Relaxed structures from a DFT study of the reaction SnCl4(g) → SnCl3* + Cl* (dissociative adsorption) at the two atoms of one dimer (bare Si and bare Si) on otherwise H-covered Si(001)-2×1

They can include metastable forms and reference structures, such as a clean host or a free molecule. Learned potentials proposed many of the starting structures, and made any amorphous part.

A slab (Cl4H46Si112Sn), relaxed in r2SCAN+rVV10 with the first 64 atoms held:
163
Lattice="15.3748 0 0 0 15.3748 0 0 0 27.5" pbc="T T F"
H 1.922 0.789 6
H 5.766 0.789 6
H 9.609 0.789 6
H 13.453 0.789 6
H 1.922 3.055 6
H 5.766 3.055 6
H 9.609 3.055 6
H 13.453 3.055 6
H 1.922 4.633 6
H 5.766 4.633 6
H 9.609 4.633 6
H 13.453 4.633 6
H 1.922 6.899 6
H 5.766 6.899 6
H 9.609 6.899 6
H 13.453 6.899 6
H 1.922 8.476 6
H 5.766 8.476 6
H 9.609 8.476 6
H 13.453 8.476 6
H 1.922 10.742 6
H 5.766 10.742 6
H 9.609 10.742 6
H 13.453 10.742 6
H 1.922 12.32 6
H 5.766 12.32 6
H 9.609 12.32 6
H 13.453 12.32 6
H 1.922 14.586 6
H 5.766 14.586 6
H 9.609 14.586 6
H 13.453 14.586 6
Si 1.922 1.922 6.968
Si 5.766 1.922 6.968
Si 9.609 1.922 6.968
Si 13.453 1.922 6.968
Si 1.922 5.766 6.968
Si 5.766 5.766 6.968
Si 9.609 5.766 6.968
Si 13.453 5.766 6.968
Si 1.922 9.609 6.968
Si 5.766 9.609 6.968
Si 9.609 9.609 6.968
Si 13.453 9.609 6.968
Si 1.922 13.453 6.968
Si 5.766 13.453 6.968
Si 9.609 13.453 6.968
Si 13.453 13.453 6.968
Si 0 1.922 8.327
Si 3.844 1.922 8.327
Si 7.687 1.922 8.327
Si 11.531 1.922 8.327
Si 0 5.766 8.327
Si 3.844 5.766 8.327
Si 7.687 5.766 8.327
Si 11.531 5.766 8.327
Si 0 9.609 8.327
Si 3.844 9.609 8.327
Si 7.687 9.609 8.327
Si 11.531 9.609 8.327
Si 0 13.453 8.327
Si 3.844 13.453 8.327
Si 7.687 13.453 8.327
Si 11.531 13.453 8.327
Si 3.875 -0.001 9.682
Si 7.652 -0.001 9.682
Si 11.562 0 9.684
Si 15.341 -0.001 9.684
Si 3.882 3.846 9.688
Si 7.657 3.845 9.685
Si 11.571 3.842 9.679
Si 15.346 3.844 9.685
Si 3.877 7.687 9.687
Si 7.65 7.686 9.686
Si 11.556 7.686 9.688
Si 15.342 7.686 9.686
Si 3.88 11.529 9.687
Si 7.649 11.533 9.679
Si 11.569 11.533 9.677
Si 15.345 11.531 9.684
Si 9.62 3.84 10.948
Si 9.611 11.548 10.935
Si 9.606 0.001 10.955
Si 1.925 3.845 10.961
Si 1.92 7.685 10.962
Si 9.601 7.687 10.968
Si 1.923 11.528 10.96
Si 1.921 15.372 10.956
Si 5.763 -0.001 11.121
Si 13.451 -0.002 11.126
Si 13.456 3.842 11.126
Si 5.772 3.852 11.135
Si 5.763 7.687 11.133
Si 13.448 7.684 11.125
Si 5.768 11.524 11.134
Si 13.455 11.533 11.123
Si 1.924 1.919 12.271
Si 9.604 1.922 12.266
Si 1.922 5.765 12.282
Si 9.582 5.756 12.284
Si 1.92 9.607 12.278
Si 9.568 9.633 12.254
Si 1.92 13.451 12.274
Si 9.603 13.455 12.268
Si 5.766 1.919 12.521
Si 13.453 1.921 12.528
Si 5.782 5.773 12.547
Si 13.461 5.765 12.532
Si 5.776 9.604 12.543
Si 13.458 9.608 12.521
Si 5.762 13.453 12.524
Si 13.45 13.451 12.53
Si 11.413 9.657 13.734
Si 0.112 1.916 13.763
Si 3.738 1.918 13.763
Si 7.792 1.925 13.761
Si 11.415 1.916 13.757
Si 11.434 5.721 13.784
Si 0.111 5.761 13.785
Si 3.74 5.769 13.77
Si 7.807 5.823 13.813
Si 0.107 9.606 13.775
Si 3.735 9.605 13.77
Si 7.804 9.557 13.797
Si 0.108 13.451 13.768
Si 3.733 13.45 13.767
Si 7.791 13.451 13.762
Si 11.414 13.451 13.764
Si 10.456 7.695 14.552
Si 8.398 0.001 14.979
Si 10.805 -0.001 14.982
Si 0.733 3.831 14.985
Si 3.139 3.841 14.982
Si 10.772 3.813 14.996
Si 8.367 3.853 14.987
Si 0.715 7.687 15
Si 3.124 7.687 14.995
Si 0.716 11.53 14.99
Si 3.125 11.528 14.988
Si 8.367 11.519 14.981
Si 10.773 11.542 14.99
Si 0.719 15.372 14.987
Si 3.127 15.373 14.985
Si 8.243 7.697 15.224
H 0.182 0.002 16.38
H 3.662 0 16.379
H 7.864 0.001 16.374
H 11.344 0.003 16.375
H 0.222 3.801 16.386
H 3.668 3.836 16.378
H 7.852 3.821 16.389
H 11.329 3.794 16.377
H 0.181 7.692 16.394
H 3.658 7.688 16.389
H 0.179 11.531 16.384
H 3.658 11.532 16.383
H 7.852 11.54 16.382
H 11.333 11.523 16.373
Cl 12.107 8.486 17.19
Cl 13.636 5.18 17.892
Cl 9.918 5.706 18.428
Sn 12.006 6.64 18.582
Cl 12.407 7.307 20.74
